Relaxed structures from a DFT study of an adlayer of atomic F on Si/Ti-terminated Ti5Si3(0001)

They can include metastable forms and reference structures, such as a clean host or a free molecule. Learned potentials proposed many of the starting structures, and made any amorphous part.

A slab (FSi36Ti54, net moment 1.9 μB), relaxed in rev-vdW-DF2 with the first 48 atoms held:
91
Lattice="12.894 0 0 -6.447 11.1665 0 0 0 22.5" pbc="T T F"
Si 6.447 0.807 6
Si 2.525 1.458 6
Si 10.369 1.458 6
Ti 0 1.858 6
Ti 4.838 2.793 6
Ti 8.056 2.793 6
Si 0 4.529 6
Si 3.922 5.18 6
Si 8.972 5.18 6
Ti 6.447 5.58 6
Ti -1.609 6.515 6
Ti 1.609 6.515 6
Si 6.447 8.251 6
Si -2.525 8.902 6
Si 2.525 8.902 6
Ti 0 9.303 6
Ti -4.838 10.237 6
Ti 4.838 10.237 6
Ti 4.298 0 7.276
Ti 8.596 0 7.276
Ti -2.149 3.722 7.276
Ti 2.149 3.722 7.276
Ti -4.298 7.444 7.276
Ti 4.298 7.444 7.276
Ti 1.609 0.929 8.552
Ti 11.285 0.929 8.552
Ti 6.447 1.864 8.552
Si 3.922 2.264 8.552
Si 8.972 2.264 8.552
Si 0 2.915 8.552
Ti 4.838 4.651 8.552
Ti 8.056 4.651 8.552
Ti 0 5.586 8.552
Si -2.525 5.987 8.552
Si 2.525 5.987 8.552
Si 6.447 6.637 8.552
Ti -1.609 8.373 8.552
Ti 1.609 8.373 8.552
Ti 6.447 9.308 8.552
Si -3.922 9.709 8.552
Si 3.922 9.709 8.552
Si 0 10.36 8.552
Ti 4.298 0 9.829
Ti 8.596 0 9.829
Ti -2.149 3.722 9.829
Ti 2.149 3.722 9.829
Ti -4.298 7.444 9.829
Ti 4.298 7.444 9.829
Si 6.447 0.756 11.124
Si 2.549 1.472 11.082
Si 10.344 1.472 11.082
Ti 0 1.823 11.085
Ti 4.862 2.807 11.08
Ti 8.032 2.807 11.078
Si 0 4.492 11.117
Si 3.877 5.206 11.124
Si 9.016 5.205 11.124
Ti 6.447 5.552 11.08
Ti -1.571 6.537 11.057
Ti 1.571 6.537 11.056
Si 6.447 8.223 11.081
Si -2.558 8.921 11.118
Si 2.557 8.92 11.117
Ti 0 9.259 11.057
Ti -4.869 10.255 11.084
Ti 4.868 10.255 11.085
Ti 4.251 0.01 12.535
Ti 8.644 0.007 12.534
Ti 2.132 3.675 12.535
Ti 10.763 3.677 12.534
Ti 4.33 7.482 12.535
Ti 8.564 7.48 12.535
Ti 1.622 0.935 13.474
Ti 11.274 0.935 13.473
Ti 6.448 1.894 13.475
Ti 4.863 4.637 13.476
Ti 8.031 4.635 13.475
Ti 0 5.646 13.491
Si -2.577 5.956 13.537
Si 2.578 5.956 13.536
Ti -1.557 8.343 13.49
Ti 1.558 8.343 13.492
Ti 6.448 9.294 13.473
Si 0 10.42 13.538
Si 3.953 2.282 13.695
Si 8.942 2.281 13.692
Si 0 2.887 13.697
Si 6.447 6.601 13.695
Si -3.945 9.722 13.693
Si 3.947 9.722 13.697
F 0 7.444 14.596

A slab (FSi36Ti54, net moment 1.4 μB), relaxed in rev-vdW-DF2 with the first 48 atoms held:
91
Lattice="12.894 0 0 -6.447 11.1665 0 0 0 22.5" pbc="T T F"
Si 6.447 0.807 6
Si 2.525 1.458 6
Si 10.369 1.458 6
Ti 0 1.858 6
Ti 4.838 2.793 6
Ti 8.056 2.793 6
Si 0 4.529 6
Si 3.922 5.18 6
Si 8.972 5.18 6
Ti 6.447 5.58 6
Ti -1.609 6.515 6
Ti 1.609 6.515 6
Si 6.447 8.251 6
Si -2.525 8.902 6
Si 2.525 8.902 6
Ti 0 9.303 6
Ti -4.838 10.237 6
Ti 4.838 10.237 6
Ti 4.298 0 7.276
Ti 8.596 0 7.276
Ti -2.149 3.722 7.276
Ti 2.149 3.722 7.276
Ti -4.298 7.444 7.276
Ti 4.298 7.444 7.276
Ti 1.609 0.929 8.552
Ti 11.285 0.929 8.552
Ti 6.447 1.864 8.552
Si 3.922 2.264 8.552
Si 8.972 2.264 8.552
Si 0 2.915 8.552
Ti 4.838 4.651 8.552
Ti 8.056 4.651 8.552
Ti 0 5.586 8.552
Si -2.525 5.987 8.552
Si 2.525 5.987 8.552
Si 6.447 6.637 8.552
Ti -1.609 8.373 8.552
Ti 1.609 8.373 8.552
Ti 6.447 9.308 8.552
Si -3.922 9.709 8.552
Si 3.922 9.709 8.552
Si 0 10.36 8.552
Ti 4.298 0 9.829
Ti 8.596 0 9.829
Ti -2.149 3.722 9.829
Ti 2.149 3.722 9.829
Ti -4.298 7.444 9.829
Ti 4.298 7.444 9.829
Si 2.568 1.479 11.111
Si 10.326 1.48 11.113
Ti -0.001 1.823 11.082
Ti 4.871 2.819 11.061
Ti 8.023 2.82 11.061
Si 0 4.494 11.085
Si 3.891 5.2 11.087
Si 9.003 5.2 11.087
Ti 6.447 5.558 11.064
Ti -1.579 6.527 11.079
Ti 1.579 6.527 11.08
Si 6.447 8.22 11.093
Si -2.553 8.91 11.085
Si 2.552 8.91 11.084
Ti 0 9.26 11.071
Ti -4.862 10.255 11.086
Ti 4.862 10.255 11.086
Si 6.447 0.766 11.187
Ti -2.137 3.738 12.53
Ti 2.138 3.738 12.53
Ti -4.293 7.443 12.536
Ti 4.292 7.443 12.535
Ti -2.163 11.117 12.534
Ti 2.164 11.115 12.534
Ti 4.848 4.631 13.447
Ti 8.044 4.629 13.446
Ti 1.614 0.927 13.483
Ti 11.28 0.927 13.483
Ti -0.001 5.566 13.469
Ti -1.641 8.37 13.474
Ti 1.642 8.371 13.473
Ti 6.447 9.283 13.474
Si 3.925 2.255 13.572
Si 8.971 2.254 13.569
Si 0 10.28 13.633
Si 0 2.873 13.678
Si -2.499 5.997 13.675
Si 2.498 5.998 13.675
Si 6.447 6.592 13.653
Si -3.97 9.716 13.699
Si 3.971 9.718 13.701
Ti 6.447 1.785 13.88
F 6.447 1.782 15.671

A slab (F3Si36Ti54, net moment 1.3 μB), relaxed in rev-vdW-DF2 with the first 48 atoms held:
93
Lattice="12.894 0 0 -6.447 11.1665 0 0 0 22.5" pbc="T T F"
Si 6.447 0.807 6
Si 2.525 1.458 6
Si 10.369 1.458 6
Ti 0 1.858 6
Ti 4.838 2.793 6
Ti 8.056 2.793 6
Si 0 4.529 6
Si 3.922 5.18 6
Si 8.972 5.18 6
Ti 6.447 5.58 6
Ti -1.609 6.515 6
Ti 1.609 6.515 6
Si 6.447 8.251 6
Si -2.525 8.902 6
Si 2.525 8.902 6
Ti 0 9.303 6
Ti -4.838 10.237 6
Ti 4.838 10.237 6
Ti 4.298 0 7.276
Ti 8.596 0 7.276
Ti -2.149 3.722 7.276
Ti 2.149 3.722 7.276
Ti -4.298 7.444 7.276
Ti 4.298 7.444 7.276
Ti 1.609 0.929 8.552
Ti 11.285 0.929 8.552
Ti 6.447 1.864 8.552
Si 3.922 2.264 8.552
Si 8.972 2.264 8.552
Si 0 2.915 8.552
Ti 4.838 4.651 8.552
Ti 8.056 4.651 8.552
Ti 0 5.586 8.552
Si -2.525 5.987 8.552
Si 2.525 5.987 8.552
Si 6.447 6.637 8.552
Ti -1.609 8.373 8.552
Ti 1.609 8.373 8.552
Ti 6.447 9.308 8.552
Si -3.922 9.709 8.552
Si 3.922 9.709 8.552
Si 0 10.36 8.552
Ti 4.298 0 9.829
Ti 8.596 0 9.829
Ti -2.149 3.722 9.829
Ti 2.149 3.722 9.829
Ti -4.298 7.444 9.829
Ti 4.298 7.444 9.829
Si 6.447 0.764 11.125
Si 2.562 1.479 11.126
Si 10.331 1.48 11.127
Ti 0 1.82 11.07
Ti 4.87 2.812 11.07
Ti 8.023 2.812 11.069
Si 0 4.486 11.125
Si 3.884 5.202 11.127
Si 9.009 5.201 11.126
Ti 6.447 5.543 11.071
Ti -1.577 6.534 11.07
Ti 1.576 6.534 11.069
Si 6.447 8.208 11.125
Si -2.563 8.924 11.126
Si 2.562 8.924 11.126
Ti 0 9.265 11.071
Ti -4.871 10.257 11.069
Ti 4.87 10.257 11.07
Ti 4.299 0.001 12.515
Ti 8.595 -0.001 12.515
Ti -2.148 3.723 12.515
Ti 2.149 3.721 12.515
Ti -4.299 7.444 12.515
Ti 4.299 7.445 12.515
Ti 1.548 0.893 13.5
Ti 11.349 0.892 13.5
Ti 6.447 1.936 13.499
Ti 4.901 4.615 13.5
Ti 7.994 4.615 13.5
Ti 0 5.658 13.499
Ti -1.546 8.337 13.5
Ti 1.547 8.338 13.5
Ti 6.447 9.38 13.499
Si 3.871 2.235 13.586
Si 9.025 2.234 13.583
Si 0 2.975 13.587
Si -2.577 5.957 13.586
Si 2.577 5.956 13.583
Si 6.447 6.697 13.587
Si -3.87 9.679 13.584
Si 3.87 9.679 13.586
Si 0 10.419 13.587
F 0 -0.001 14.626
F 6.449 3.721 14.626
F 0.001 7.443 14.626

A slab (F3Si36Ti54, net moment 2.3 μB), relaxed in rev-vdW-DF2 with the first 48 atoms held:
93
Lattice="12.894 0 0 -6.447 11.1665 0 0 0 22.5" pbc="T T F"
Si 6.447 0.807 6
Si 2.525 1.458 6
Si 10.369 1.458 6
Ti 0 1.858 6
Ti 4.838 2.793 6
Ti 8.056 2.793 6
Si 0 4.529 6
Si 3.922 5.18 6
Si 8.972 5.18 6
Ti 6.447 5.58 6
Ti -1.609 6.515 6
Ti 1.609 6.515 6
Si 6.447 8.251 6
Si -2.525 8.902 6
Si 2.525 8.902 6
Ti 0 9.303 6
Ti -4.838 10.237 6
Ti 4.838 10.237 6
Ti 4.298 0 7.276
Ti 8.596 0 7.276
Ti -2.149 3.722 7.276
Ti 2.149 3.722 7.276
Ti -4.298 7.444 7.276
Ti 4.298 7.444 7.276
Ti 1.609 0.929 8.552
Ti 11.285 0.929 8.552
Ti 6.447 1.864 8.552
Si 3.922 2.264 8.552
Si 8.972 2.264 8.552
Si 0 2.915 8.552
Ti 4.838 4.651 8.552
Ti 8.056 4.651 8.552
Ti 0 5.586 8.552
Si -2.525 5.987 8.552
Si 2.525 5.987 8.552
Si 6.447 6.637 8.552
Ti -1.609 8.373 8.552
Ti 1.609 8.373 8.552
Ti 6.447 9.308 8.552
Si -3.922 9.709 8.552
Si 3.922 9.709 8.552
Si 0 10.36 8.552
Ti 4.298 0 9.829
Ti 8.596 0 9.829
Ti -2.149 3.722 9.829
Ti 2.149 3.722 9.829
Ti -4.298 7.444 9.829
Ti 4.298 7.444 9.829
Ti -0.001 9.258 11.047
Si 2.559 1.475 11.113
Si 10.333 1.476 11.115
Ti -0.001 1.809 11.068
Ti 4.868 2.817 11.074
Ti 8.025 2.818 11.072
Si 0 4.475 11.137
Si 3.881 5.205 11.105
Si 9.011 5.204 11.105
Ti 6.446 5.561 11.07
Ti -1.573 6.53 11.059
Ti 1.572 6.529 11.057
Si 6.447 8.229 11.093
Si -2.568 8.918 11.141
Si 2.566 8.917 11.138
Ti -4.871 10.261 11.068
Ti 4.869 10.26 11.069
Si 6.447 0.756 11.205
Ti 4.264 0.006 12.516
Ti 8.63 0.003 12.516
Ti 2.172 3.693 12.517
Ti 10.724 3.696 12.516
Ti 4.356 7.434 12.521
Ti 8.538 7.433 12.521
Ti 1.559 0.894 13.507
Ti 11.336 0.894 13.507
Ti 4.888 4.604 13.456
Ti 8.006 4.603 13.456
Ti 0 5.656 13.496
Si -2.584 5.955 13.547
Si 2.584 5.954 13.544
Ti -1.552 8.323 13.501
Ti 1.553 8.324 13.502
Ti 6.447 9.365 13.495
Si 0 10.379 13.494
Si 3.921 2.254 13.63
Si 8.976 2.252 13.624
Si 0 2.975 13.571
Si -3.873 9.66 13.581
Si 3.874 9.661 13.586
Si 6.447 6.598 13.709
Ti 6.449 1.808 13.933
F 0.001 7.439 14.622
F 6.448 11.16 14.607
F 6.451 1.737 15.721

A slab (F6Si36Ti54, net moment 1.2 μB), relaxed in rev-vdW-DF2 with the first 48 atoms held:
96
Lattice="12.894 0 0 -6.447 11.1665 0 0 0 22.5" pbc="T T F"
Si 6.447 0.807 6
Si 2.525 1.458 6
Si 10.369 1.458 6
Ti 0 1.858 6
Ti 4.838 2.793 6
Ti 8.056 2.793 6
Si 0 4.529 6
Si 3.922 5.18 6
Si 8.972 5.18 6
Ti 6.447 5.58 6
Ti -1.609 6.515 6
Ti 1.609 6.515 6
Si 6.447 8.251 6
Si -2.525 8.902 6
Si 2.525 8.902 6
Ti 0 9.303 6
Ti -4.838 10.237 6
Ti 4.838 10.237 6
Ti 4.298 0 7.276
Ti 8.596 0 7.276
Ti -2.149 3.722 7.276
Ti 2.149 3.722 7.276
Ti -4.298 7.444 7.276
Ti 4.298 7.444 7.276
Ti 1.609 0.929 8.552
Ti 11.285 0.929 8.552
Ti 6.447 1.864 8.552
Si 3.922 2.264 8.552
Si 8.972 2.264 8.552
Si 0 2.915 8.552
Ti 4.838 4.651 8.552
Ti 8.056 4.651 8.552
Ti 0 5.586 8.552
Si -2.525 5.987 8.552
Si 2.525 5.987 8.552
Si 6.447 6.637 8.552
Ti -1.609 8.373 8.552
Ti 1.609 8.373 8.552
Ti 6.447 9.308 8.552
Si -3.922 9.709 8.552
Si 3.922 9.709 8.552
Si 0 10.36 8.552
Ti 4.298 0 9.829
Ti 8.596 0 9.829
Ti -2.149 3.722 9.829
Ti 2.149 3.722 9.829
Ti -4.298 7.444 9.829
Ti 4.298 7.444 9.829
Ti -0.006 1.817 11.028
Ti 6.451 5.529 11.038
Ti 1.578 6.534 11.04
Si 6.447 0.743 11.142
Si 2.549 1.472 11.102
Si 10.328 1.479 11.131
Ti 4.868 2.79 11.077
Ti 8.019 2.797 11.056
Si 9.003 5.19 11.105
Ti -1.59 6.537 11.074
Si -2.575 8.925 11.129
Si 2.553 8.916 11.104
Ti -0.011 9.255 11.053
Ti -4.877 10.253 11.065
Ti 4.86 10.251 11.072
Si 0 4.485 11.206
Si 3.889 5.19 11.178
Si 6.44 8.197 11.204
Ti 4.264 0.011 12.51
Ti 2.172 3.691 12.496
Ti 10.719 3.729 12.499
Ti 4.258 7.437 12.502
Ti 8.604 7.405 12.509
Ti 2.169 11.131 12.508
Si -0.004 2.946 13.448
Ti 1.542 0.882 13.495
Ti 11.378 0.862 13.486
Ti 6.457 1.949 13.493
Si 9.058 2.193 13.539
Ti 8.004 4.587 13.496
Si 2.494 5.971 13.498
Si 6.425 6.613 13.475
Ti -1.556 8.342 13.505
Ti 1.529 8.343 13.491
Si -0.014 10.456 13.522
Si 3.888 2.237 13.607
Si -2.561 5.959 13.597
Si -3.893 9.66 13.554
Si 3.893 9.664 13.597
Ti 4.823 4.642 13.961
Ti -0.012 5.589 13.955
Ti 6.447 9.266 13.962
F 0.014 0.132 14.656
F 6.592 3.642 14.657
F -0.008 7.611 14.652
F 4.452 4.895 15.686
F 0.006 5.123 15.678
F 6.469 8.823 15.691

A slab (F6Si36Ti54, net moment 1.2 μB), relaxed in rev-vdW-DF2 with the first 48 atoms held:
96
Lattice="12.894 0 0 -6.447 11.1665 0 0 0 22.5" pbc="T T F"
Si 6.447 0.807 6
Si 2.525 1.458 6
Si 10.369 1.458 6
Ti 0 1.858 6
Ti 4.838 2.793 6
Ti 8.056 2.793 6
Si 0 4.529 6
Si 3.922 5.18 6
Si 8.972 5.18 6
Ti 6.447 5.58 6
Ti -1.609 6.515 6
Ti 1.609 6.515 6
Si 6.447 8.251 6
Si -2.525 8.902 6
Si 2.525 8.902 6
Ti 0 9.303 6
Ti -4.838 10.237 6
Ti 4.838 10.237 6
Ti 4.298 0 7.276
Ti 8.596 0 7.276
Ti -2.149 3.722 7.276
Ti 2.149 3.722 7.276
Ti -4.298 7.444 7.276
Ti 4.298 7.444 7.276
Ti 1.609 0.929 8.552
Ti 11.285 0.929 8.552
Ti 6.447 1.864 8.552
Si 3.922 2.264 8.552
Si 8.972 2.264 8.552
Si 0 2.915 8.552
Ti 4.838 4.651 8.552
Ti 8.056 4.651 8.552
Ti 0 5.586 8.552
Si -2.525 5.987 8.552
Si 2.525 5.987 8.552
Si 6.447 6.637 8.552
Ti -1.609 8.373 8.552
Ti 1.609 8.373 8.552
Ti 6.447 9.308 8.552
Si -3.922 9.709 8.552
Si 3.922 9.709 8.552
Si 0 10.36 8.552
Ti 4.298 0 9.829
Ti 8.596 0 9.829
Ti -2.149 3.722 9.829
Ti 2.149 3.722 9.829
Ti -4.298 7.444 9.829
Ti 4.298 7.444 9.829
Ti 0 1.803 11.028
Ti 6.447 5.526 11.028
Ti 0 9.248 11.028
Si 2.557 1.466 11.11
Si 10.335 1.467 11.111
Ti 4.866 2.799 11.069
Ti 8.027 2.799 11.067
Si 3.888 5.189 11.111
Si 9.005 5.189 11.11
Ti -1.581 6.521 11.068
Ti 1.58 6.521 11.067
Si -2.559 8.911 11.111
Si 2.557 8.911 11.11
Ti -4.867 10.243 11.067
Ti 4.866 10.243 11.068
Si 6.447 0.745 11.224
Si 0 4.467 11.224
Si 6.447 8.189 11.224
Ti 2.19 3.686 12.504
Ti 10.703 3.688 12.504
Ti -4.257 7.408 12.504
Ti 4.256 7.41 12.504
Ti -2.191 11.132 12.504
Ti 2.19 11.13 12.504
Si 0 2.933 13.435
Si 6.446 6.655 13.435
Si -0.001 10.377 13.435
Ti 1.543 0.862 13.495
Ti 11.351 0.862 13.495
Ti 4.904 4.584 13.495
Ti 7.99 4.584 13.495
Ti -1.543 8.306 13.495
Ti 1.543 8.306 13.495
Si 3.894 2.204 13.584
Si 9 2.204 13.582
Si -2.553 5.926 13.584
Si 2.553 5.927 13.582
Si -3.893 9.649 13.582
Si 3.894 9.649 13.584
Ti 6.448 1.832 13.959
Ti 0.001 5.554 13.959
Ti 6.447 9.277 13.959
F 0 0.133 14.653
F 6.447 3.855 14.653
F 0 7.578 14.653
F 6.448 1.374 15.687
F 0.001 5.096 15.687
F 6.447 8.818 15.687

A slab (F6Si36Ti54, net moment 1.2 μB), relaxed in rev-vdW-DF2 with the first 48 atoms held:
96
Lattice="12.894 0 0 -6.447 11.1665 0 0 0 22.5" pbc="T T F"
Si 6.447 0.807 6
Si 2.525 1.458 6
Si 10.369 1.458 6
Ti 0 1.858 6
Ti 4.838 2.793 6
Ti 8.056 2.793 6
Si 0 4.529 6
Si 3.922 5.18 6
Si 8.972 5.18 6
Ti 6.447 5.58 6
Ti -1.609 6.515 6
Ti 1.609 6.515 6
Si 6.447 8.251 6
Si -2.525 8.902 6
Si 2.525 8.902 6
Ti 0 9.303 6
Ti -4.838 10.237 6
Ti 4.838 10.237 6
Ti 4.298 0 7.276
Ti 8.596 0 7.276
Ti -2.149 3.722 7.276
Ti 2.149 3.722 7.276
Ti -4.298 7.444 7.276
Ti 4.298 7.444 7.276
Ti 1.609 0.929 8.552
Ti 11.285 0.929 8.552
Ti 6.447 1.864 8.552
Si 3.922 2.264 8.552
Si 8.972 2.264 8.552
Si 0 2.915 8.552
Ti 4.838 4.651 8.552
Ti 8.056 4.651 8.552
Ti 0 5.586 8.552
Si -2.525 5.987 8.552
Si 2.525 5.987 8.552
Si 6.447 6.637 8.552
Ti -1.609 8.373 8.552
Ti 1.609 8.373 8.552
Ti 6.447 9.308 8.552
Si -3.922 9.709 8.552
Si 3.922 9.709 8.552
Si 0 10.36 8.552
Ti 4.298 0 9.829
Ti 8.596 0 9.829
Ti -2.149 3.722 9.829
Ti 2.149 3.722 9.829
Ti -4.298 7.444 9.829
Ti 4.298 7.444 9.829
Ti 6.44 5.539 11.029
Ti -1.565 6.518 11.031
Ti 0.015 9.248 11.028
Si 2.571 1.478 11.134
Si 10.333 1.478 11.114
Ti 0.005 1.811 11.057
Ti 4.866 2.808 11.053
Ti 8.027 2.8 11.069
Si 0.003 4.473 11.142
Si 3.887 5.198 11.102
Ti 1.581 6.525 11.068
Si -2.537 8.904 11.095
Si 2.568 8.916 11.129
Ti -4.851 10.25 11.08
Ti 4.872 10.258 11.069
Si 6.445 0.751 11.217
Si 9.004 5.198 11.196
Si 6.453 8.204 11.203
Ti 2.167 3.723 12.505
Ti 10.738 3.697 12.506
Ti 4.291 7.427 12.505
Ti -4.252 7.476 12.495
Ti -2.181 11.101 12.503
Ti 2.186 11.154 12.508
Si 6.473 6.65 13.443
Ti 1.53 0.885 13.505
Ti 11.345 0.901 13.514
Si 3.862 2.192 13.518
Si 0.007 3.001 13.541
Ti 4.923 4.582 13.458
Ti 0.023 5.667 13.506
Si -2.516 5.971 13.484
Ti -1.542 8.326 13.51
Ti 1.579 8.322 13.527
Si 0.014 10.35 13.462
Si 8.989 2.239 13.571
Si 2.599 5.94 13.593
Si -3.899 9.68 13.639
Si 3.901 9.672 13.577
Ti 6.433 1.823 13.921
Ti 8.06 4.651 13.912
Ti 6.447 9.283 13.978
F 0.015 7.445 14.626
F -0.012 0.151 14.663
F 6.309 3.778 14.673
F 6.398 1.299 15.631
F 8.496 4.956 15.618
F 6.42 8.838 15.705

A slab (F6Si36Ti54, net moment 1.2 μB), relaxed in rev-vdW-DF2 with the first 48 atoms held:
96
Lattice="12.894 0 0 -6.447 11.1665 0 0 0 22.5" pbc="T T F"
Si 6.447 0.807 6
Si 2.525 1.458 6
Si 10.369 1.458 6
Ti 0 1.858 6
Ti 4.838 2.793 6
Ti 8.056 2.793 6
Si 0 4.529 6
Si 3.922 5.18 6
Si 8.972 5.18 6
Ti 6.447 5.58 6
Ti -1.609 6.515 6
Ti 1.609 6.515 6
Si 6.447 8.251 6
Si -2.525 8.902 6
Si 2.525 8.902 6
Ti 0 9.303 6
Ti -4.838 10.237 6
Ti 4.838 10.237 6
Ti 4.298 0 7.276
Ti 8.596 0 7.276
Ti -2.149 3.722 7.276
Ti 2.149 3.722 7.276
Ti -4.298 7.444 7.276
Ti 4.298 7.444 7.276
Ti 1.609 0.929 8.552
Ti 11.285 0.929 8.552
Ti 6.447 1.864 8.552
Si 3.922 2.264 8.552
Si 8.972 2.264 8.552
Si 0 2.915 8.552
Ti 4.838 4.651 8.552
Ti 8.056 4.651 8.552
Ti 0 5.586 8.552
Si -2.525 5.987 8.552
Si 2.525 5.987 8.552
Si 6.447 6.637 8.552
Ti -1.609 8.373 8.552
Ti 1.609 8.373 8.552
Ti 6.447 9.308 8.552
Si -3.922 9.709 8.552
Si 3.922 9.709 8.552
Si 0 10.36 8.552
Ti 4.298 0 9.829
Ti 8.596 0 9.829
Ti -2.149 3.722 9.829
Ti 2.149 3.722 9.829
Ti -4.298 7.444 9.829
Ti 4.298 7.444 9.829
Ti -0.013 1.826 11.033
Ti 6.443 5.521 11.037
Ti 1.573 6.544 11.049
Si 6.443 0.745 11.114
Si 2.548 1.458 11.112
Si 10.329 1.476 11.124
Ti 8.023 2.792 11.055
Si 8.999 5.186 11.098
Ti -1.597 6.544 11.071
Si -2.577 8.934 11.138
Si 2.56 8.921 11.107
Ti -0.007 9.25 11.061
Ti -4.884 10.238 11.055
Ti 4.865 10.25 11.071
Ti 4.855 2.802 11.191
Si -0.013 4.497 11.179
Si 3.878 5.204 11.16
Si 6.439 8.191 11.203
Ti 4.289 0.019 12.543
Ti 2.127 3.689 12.456
Ti 10.721 3.725 12.495
Ti 4.268 7.434 12.507
Ti 8.606 7.39 12.505
Ti 2.162 11.137 12.511
Ti 6.505 1.923 13.436
Ti 1.505 0.848 13.473
Ti 11.359 0.86 13.482
Si -0.016 2.932 13.462
Ti 8.004 4.577 13.474
Si 2.536 5.94 13.522
Si 6.425 6.606 13.484
Ti -1.55 8.335 13.502
Ti 1.535 8.331 13.486
Si -3.887 9.647 13.537
Si 9.058 2.2 13.553
Ti 4.853 4.6 13.623
Si -2.553 5.953 13.597
Si 3.886 9.66 13.586
Si 0.002 10.438 13.557
Si 3.743 2.201 13.664
Ti -0.006 5.575 13.945
Ti 6.445 9.257 13.951
F 6.498 3.656 14.568
F 0.003 7.594 14.649
F -0.007 0.109 14.651
F 4.14 3.2 15.094
F 0.02 5.108 15.672
F 6.468 8.8 15.681

A slab (F9Si36Ti54, net moment 1.2 μB), relaxed in rev-vdW-DF2 with the first 48 atoms held:
99
Lattice="12.894 0 0 -6.447 11.1665 0 0 0 22.5" pbc="T T F"
Si 6.447 0.807 6
Si 2.525 1.458 6
Si 10.369 1.458 6
Ti 0 1.858 6
Ti 4.838 2.793 6
Ti 8.056 2.793 6
Si 0 4.529 6
Si 3.922 5.18 6
Si 8.972 5.18 6
Ti 6.447 5.58 6
Ti -1.609 6.515 6
Ti 1.609 6.515 6
Si 6.447 8.251 6
Si -2.525 8.902 6
Si 2.525 8.902 6
Ti 0 9.303 6
Ti -4.838 10.237 6
Ti 4.838 10.237 6
Ti 4.298 0 7.276
Ti 8.596 0 7.276
Ti -2.149 3.722 7.276
Ti 2.149 3.722 7.276
Ti -4.298 7.444 7.276
Ti 4.298 7.444 7.276
Ti 1.609 0.929 8.552
Ti 11.285 0.929 8.552
Ti 6.447 1.864 8.552
Si 3.922 2.264 8.552
Si 8.972 2.264 8.552
Si 0 2.915 8.552
Ti 4.838 4.651 8.552
Ti 8.056 4.651 8.552
Ti 0 5.586 8.552
Si -2.525 5.987 8.552
Si 2.525 5.987 8.552
Si 6.447 6.637 8.552
Ti -1.609 8.373 8.552
Ti 1.609 8.373 8.552
Ti 6.447 9.308 8.552
Si -3.922 9.709 8.552
Si 3.922 9.709 8.552
Si 0 10.36 8.552
Ti 4.298 0 9.829
Ti 8.596 0 9.829
Ti -2.149 3.722 9.829
Ti 2.149 3.722 9.829
Ti -4.298 7.444 9.829
Ti 4.298 7.444 9.829
Ti 0.013 1.809 11.027
Ti 8.028 2.803 11.029
Ti 6.445 5.537 11.022
Ti 1.56 6.521 11.039
Ti -0.027 9.252 11.027
Si 2.567 1.478 11.111
Ti 4.867 2.805 11.079
Si 8.998 5.189 11.105
Ti -1.601 6.527 11.066
Si -2.579 8.922 11.131
Si 2.533 8.905 11.112
Ti 4.861 10.24 11.057
Ti -4.867 10.257 11.056
Si 6.457 0.753 11.209
Si 10.34 1.465 11.177
Si -0.01 4.476 11.204
Si 3.882 5.204 11.188
Si 6.439 8.202 11.208
Ti 4.285 0.004 12.502
Ti 2.164 3.705 12.503
Ti 10.703 3.708 12.488
Ti 8.597 7.401 12.496
Ti 4.23 7.485 12.497
Ti 2.201 11.093 12.488
Si -0.01 2.919 13.441
Si 6.402 6.644 13.434
Si 0.007 10.354 13.444
Ti 1.564 0.88 13.506
Si 8.963 2.212 13.46
Ti 7.951 4.579 13.483
Si 2.469 5.996 13.491
Ti -1.553 8.303 13.499
Si -3.845 9.644 13.527
Si 3.891 2.24 13.589
Si -2.613 5.916 13.573
Si 3.99 9.727 13.569
Ti 11.309 0.939 13.959
Ti 6.451 1.827 13.951
Ti 4.799 4.669 13.957
Ti -0.04 5.548 13.956
Ti 1.595 8.377 13.971
Ti 6.488 9.277 13.965
F 0.179 0.072 14.706
F 6.561 3.786 14.69
F -0.167 7.503 14.705
F 6.489 1.306 15.649
F 10.883 1.256 15.653
F -0.036 5.027 15.655
F 4.395 4.963 15.66
F 2.009 8.651 15.673
F 6.537 8.754 15.663
